Relaxed surfaces of AlTa7C8 (Fm-3m)

Miller indices refer to the conventional cell with roughly a = 8.9 Å. A slab's termination, or an adsorbate's site, needn't be the most stable one. Unless it was free, the lattice is the bulk crystal's, which may come from another functional.

A (100) slab (3 Al, 24 C and 21 Ta atoms), relaxed in r2SCAN with the first 16 atoms held:
48
Lattice="6.2769 0 0 0 6.2769 0 0 0 26.0335" pbc="T T F"
C 3.138 0 11.926
Ta 1.569 1.569 11.926
Ta 4.708 1.569 11.926
C 0 3.138 11.926
C 3.138 3.138 11.888
Ta 1.569 4.708 11.926
Ta 4.708 4.708 11.926
C 0 0 11.963
Al 0 0 14.145
Ta 3.138 0 14.145
C 1.543 1.543 14.145
C 4.734 1.543 14.145
Ta 0 3.138 14.145
Ta 3.138 3.138 14.145
C 1.543 4.734 14.145
C 4.734 4.734 14.145
C 0 0 7.426
C 3.138 0 7.424
C 0 3.138 7.424
C 3.138 3.138 7.484
Ta 1.569 1.569 7.629
Ta 4.708 1.569 7.629
Ta 1.569 4.708 7.629
Ta 4.708 4.708 7.629
Ta 0 0 9.745
Ta 3.138 0 9.727
C 1.603 1.603 9.697
C 4.674 1.603 9.697
Ta 0 3.138 9.727
Al 3.138 3.138 9.741
C 1.603 4.674 9.697
C 4.674 4.674 9.697
Ta 1.614 1.614 16.327
Ta 4.663 1.614 16.327
Ta 1.614 4.663 16.327
Ta 4.663 4.663 16.327
C 0 0 16.379
C 3.138 0 16.384
C 0 3.138 16.384
C 3.138 3.138 16.41
Ta 0 0 18.462
Ta 3.138 0 18.462
Ta 0 3.138 18.462
Al 3.138 3.138 18.507
C 1.572 1.572 18.631
C 4.705 1.572 18.631
C 1.572 4.705 18.631
C 4.705 4.705 18.631
